Relaxed structures: Im-3m Mo(110) on F-43m GaSb(110)

4 cells of Mo(110) on 1 of GaSb(110), with [1-10] along [1-10]; the film is strained by −3.0% and −3.0% in the plane and +2.1% along its normal. The learned potential PET-MAD placed the film on the substrate, for up to three pairs of terminations. DFT then relaxed up to 6 Å on each side of the interface, with the rest of the substrate held and the rest of the film rigid, and the same atoms of each slab alone.

The interface (Ga11Mo24Sb11), relaxed in r2SCAN+rVV10:
46
Lattice="4.3202 0 0 0 6.1097 0 0 0 50.4" pbc="T T F"
Sb 2.155 1.736 7.469
Ga 4.313 0.458 8.249
Ga 2.165 3.026 9.807
Sb 0.003 4.568 9.935
Sb 2.163 1.552 12.042
Ga 0.003 0.015 12.078
Ga 2.16 3.055 14.224
Sb 0 4.582 14.224
Ga 0 0 16.384
Sb 2.16 1.527 16.384
Ga 2.16 3.055 18.544
Sb 0 4.582 18.544
Ga 0 0 20.704
Sb 2.16 1.527 20.704
Ga 2.16 3.055 22.864
Sb 0 4.582 22.864
Ga 4.318 0.003 25.024
Sb 2.158 1.522 25.012
Ga 2.156 3.08 27.129
Sb 4.316 4.602 27.203
Sb 2.154 1.645 29.391
Ga 4.315 5.763 29.565
Mo 4.311 1.478 31.584
Mo 2.151 5.948 31.633
Mo 2.151 2.954 31.75
Mo 4.311 4.452 31.775
Mo 2.151 1.415 33.902
Mo 4.311 6.015 33.897
Mo 4.311 2.942 33.956
Mo 2.151 4.486 33.98
Mo 4.311 1.435 36.199
Mo 2.151 2.936 36.217
Mo 4.311 4.491 36.228
Mo 2.151 5.993 36.194
Mo 2.151 1.423 38.479
Mo 4.311 2.95 38.479
Mo 2.151 4.478 38.479
Mo 4.311 6.005 38.479
Mo 4.311 1.419 40.747
Mo 2.151 2.947 40.747
Mo 4.311 4.474 40.747
Mo 2.151 6.002 40.747
Mo 2.15 1.42 42.955
Mo 4.31 2.948 42.955
Mo 2.15 4.475 42.955
Mo 4.31 6.003 42.955

The strained slab of Im-3m Mo(110) alone (Mo24), relaxed in r2SCAN+rVV10:
24
Lattice="4.3202 0 0 0 6.1097 0 0 0 25.6" pbc="T T F"
Mo 4.308 1.422 7.183
Mo 2.148 2.949 7.183
Mo 4.308 4.476 7.183
Mo 2.148 6.003 7.183
Mo 2.148 1.423 9.383
Mo 4.308 2.95 9.383
Mo 2.148 4.478 9.383
Mo 4.308 6.005 9.383
Mo 4.308 1.423 11.663
Mo 2.148 2.95 11.663
Mo 4.308 4.478 11.663
Mo 2.148 6.005 11.663
Mo 2.148 1.424 13.93
Mo 4.308 2.951 13.93
Mo 2.148 4.479 13.93
Mo 4.308 6.006 13.93
Mo 4.308 1.42 16.198
Mo 2.148 2.948 16.198
Mo 4.308 4.475 16.198
Mo 2.148 6.003 16.198
Mo 2.147 1.421 18.406
Mo 4.307 2.949 18.406
Mo 2.147 4.476 18.406
Mo 4.307 6.003 18.406
